Relaxed structures from a DFT study of the reaction Co(CH3NC(CH3)NCH2)* → Co* + CH3NC(CH3)NCH2* on Co/Si-terminated CoSi(100) precovered with 6.8 SiCl per nm²

They can include metastable forms and reference structures, such as a clean host or a free molecule. Learned potentials proposed many of the starting structures, and made any amorphous part.

A slab (Cl8Co48Si56), relaxed in rev-vdW-DF2 with the first 48 atoms held:
112
Lattice="12.4992 0 0 -3.1248 9.3744 0 0 0 25" pbc="T T F"
Co 0 2.219 6
Co 6.25 2.219 6
Co 3.125 5.344 6
Co 9.374 5.344 6
Co 0 8.469 6
Co 6.25 8.469 6
Si 0.983 0 6.055
Si 7.232 0 6.055
Si 4.107 3.125 6.055
Si 10.357 3.125 6.055
Si 0.983 6.25 6.055
Si 7.232 6.25 6.055
Si 4.687 0.58 6.874
Si 10.937 0.58 6.874
Co 2.468 1.562 6.929
Co 8.718 1.562 6.929
Si 1.562 3.704 6.874
Si 7.812 3.704 6.874
Co -0.657 4.687 6.929
Co 5.593 4.687 6.929
Si -1.562 6.829 6.874
Si 4.687 6.829 6.874
Co 2.468 7.812 6.929
Co 8.718 7.812 6.929
Co 4.687 2.468 8.21
Co 10.937 2.468 8.21
Co 1.562 5.593 8.21
Co 7.812 5.593 8.21
Co -1.562 8.718 8.21
Co 4.687 8.718 8.21
Si 0.58 1.562 8.264
Si 6.829 1.562 8.264
Si 3.704 4.687 8.264
Si 9.954 4.687 8.264
Si 0.58 7.812 8.264
Si 6.829 7.812 8.264
Co 5.344 0 9.139
Co 11.594 0 9.139
Si 3.125 0.983 9.084
Si 9.374 0.983 9.084
Co 2.219 3.125 9.139
Co 8.469 3.125 9.139
Si 0 4.107 9.084
Si 6.25 4.107 9.084
Co -0.906 6.25 9.139
Co 5.344 6.25 9.139
Si 3.125 7.232 9.084
Si 9.374 7.232 9.084
Co 0.016 2.209 10.424
Co 6.25 2.241 10.442
Co 3.127 5.325 10.427
Co 9.366 5.329 10.421
Co 0.003 8.481 10.425
Co 6.276 8.462 10.422
Si 0.99 0.005 10.493
Si 7.24 0.013 10.453
Si 4.121 3.117 10.51
Si 10.363 3.127 10.479
Si 0.963 6.249 10.48
Si 7.225 6.248 10.511
Si 4.709 0.589 11.312
Si 10.969 0.558 11.292
Co 2.521 1.553 11.35
Co 8.756 1.567 11.298
Si 1.574 3.674 11.279
Si 7.817 3.71 11.332
Co -0.673 4.663 11.338
Si -1.568 6.819 11.296
Si 4.671 6.832 11.276
Co 2.442 7.814 11.315
Co 8.734 7.787 11.313
Co 5.587 4.698 11.422
Co 11.014 2.453 12.636
Co 1.517 5.543 12.604
Co -1.546 8.707 12.615
Co 4.782 8.721 12.563
Si 6.922 1.567 12.69
Si 3.688 4.612 12.734
Co 7.792 5.596 12.672
Si 0.649 1.486 12.845
Co 4.778 2.412 12.769
Si 9.922 4.735 12.764
Si 0.558 7.874 12.8
Si 6.889 7.751 12.909
Si 9.461 0.847 13.397
Si 0.094 3.892 13.439
Si 2.958 7.035 13.377
Co 8.443 9.325 13.441
Si 3.136 0.915 13.545
Co 2.233 3.042 13.495
Co -0.897 6.176 13.514
Si 9.411 7.21 13.504
Co 2.357 9.292 13.526
Co 8.572 2.99 13.587
Co 5.121 6.333 13.603
Si 6.232 4.203 13.698
Si 4.262 8.422 14.683
Si 10.477 2.946 14.85
Si 5.416 1.558 15.006
Si 0.955 6.039 15.018
Si 7.355 2.783 15.391
Si -1.353 5.12 15.394
Si 4.576 5.185 15.445
Si 2.338 4.153 15.466
Cl 11.115 1.508 16.258
Cl 1.111 7.516 16.503
Cl 4.923 9.009 16.548
Cl 4.321 1.549 16.769
Cl 7.828 3.284 17.336
Cl 10.543 5.777 17.257
Cl 1.797 3.543 17.393
Cl 5.236 5.637 17.351
